Relaxed structures: Ba2Mg2As2O

In Ba2Mg2As2O, every Mg atom was replaced by Zn, Sr or Cd. Each began in the structure of Ba2Mg2As2O, and the atoms and the lattice relaxed within its symmetry.

Ba2Mg2As2O (I4/mmm), relaxed in PBEsol (our DFT code):
{"group": "I4/mmm", "cell": {"a": 4.402, "c": 16.674}, "sites": [["As", "4e", 0, 0, 0.3866], ["Ba", "4e", 0, 0, 0.1622], ["Mg", "4c", 0, 0.5, 0], ["O", "2a", 0, 0, 0]]}

Ba2Zn2As2O (I4/mmm), unstable to distortion according to a learned potential, relaxed in PBEsol (our DFT code):
{"group": "I4/mmm", "cell": {"a": 4.405, "c": 16.337}, "sites": [["As", "4e", 0, 0, 0.3939], ["Ba", "4e", 0, 0, 0.1556], ["O", "2a", 0, 0, 0], ["Zn", "4c", 0, 0.5, 0]]}

Ba2Zn2As2O (I4/mmm), unstable to distortion according to a learned potential, relaxed in HSE06 (our DFT code):
{"group": "I4/mmm", "cell": {"a": 4.436, "c": 16.644}, "sites": [["As", "4e", 0, 0, 0.3924], ["Ba", "4e", 0, 0, 0.1559], ["O", "2a", 0, 0, 0], ["Zn", "4c", 0, 0.5, 0]]}

Ba2Sr2As2O (I4/mmm), relaxed in r2SCAN0 (VASP):
{"group": "I4/mmm", "cell": {"a": 4.913, "c": 17.084}, "sites": [["As", "4e", 0, 0, 0.3689], ["Ba", "4e", 0, 0, 0.1714], ["O", "2a", 0, 0, 0], ["Sr", "4c", 0, 0.5, 0]]}

Ba2Sr2As2O (I4/mmm), relaxed in HSE06 (our DFT code):
{"group": "I4/mmm", "cell": {"a": 4.918, "c": 17.144}, "sites": [["As", "4e", 0, 0, 0.3688], ["Ba", "4e", 0, 0, 0.1717], ["O", "2a", 0, 0, 0], ["Sr", "4c", 0, 0.5, 0]]}

Ba2Cd2As2O (I4/mmm), unstable to distortion according to a learned potential, relaxed in PBEsol (our DFT code):
{"group": "I4/mmm", "cell": {"a": 4.629, "c": 16.331}, "sites": [["As", "4e", 0, 0, 0.3816], ["Ba", "4e", 0, 0, 0.1592], ["Cd", "4c", 0, 0.5, 0], ["O", "2a", 0, 0, 0]]}

Ba2Cd2As2O (I4/mmm), unstable to distortion according to a learned potential, relaxed in r2SCAN (our DFT code):
{"group": "I4/mmm", "cell": {"a": 4.667, "c": 16.594}, "sites": [["As", "4e", 0, 0, 0.381], ["Ba", "4e", 0, 0, 0.1598], ["Cd", "4c", 0, 0.5, 0], ["O", "2a", 0, 0, 0]]}

Ba2Cd2As2O (I4/mmm), unstable to distortion according to a learned potential, relaxed in HSE06 (our DFT code):
{"group": "I4/mmm", "cell": {"a": 4.664, "c": 16.589}, "sites": [["As", "4e", 0, 0, 0.3814], ["Ba", "4e", 0, 0, 0.1594], ["Cd", "4c", 0, 0.5, 0], ["O", "2a", 0, 0, 0]]}

Ba2Cd2As2O (I4/mmm), held on the lattice of Ba2Mg2As2O, relaxed in PBEsol (our DFT code):
{"group": "I4/mmm", "cell": {"a": 4.403, "c": 16.677}, "sites": [["As", "4e", 0, 0, 0.3811], ["Ba", "4e", 0, 0, 0.1624], ["Cd", "4c", 0, 0.5, 0], ["O", "2a", 0, 0, 0]]}

Ba2Cd2As2O (I4/mmm), held on the lattice of Ba2Mg2As2O, relaxed in r2SCAN (our DFT code):
{"group": "I4/mmm", "cell": {"a": 4.432, "c": 16.903}, "sites": [["As", "4e", 0, 0, 0.3808], ["Ba", "4e", 0, 0, 0.1633], ["Cd", "4c", 0, 0.5, 0], ["O", "2a", 0, 0, 0]]}

Ba2Cd2As2O (I4/mmm), held on the lattice of Ba2Mg2As2O, relaxed in HSE06 (our DFT code):
{"group": "I4/mmm", "cell": {"a": 4.429, "c": 16.894}, "sites": [["As", "4e", 0, 0, 0.381], ["Ba", "4e", 0, 0, 0.1627], ["Cd", "4c", 0, 0.5, 0], ["O", "2a", 0, 0, 0]]}
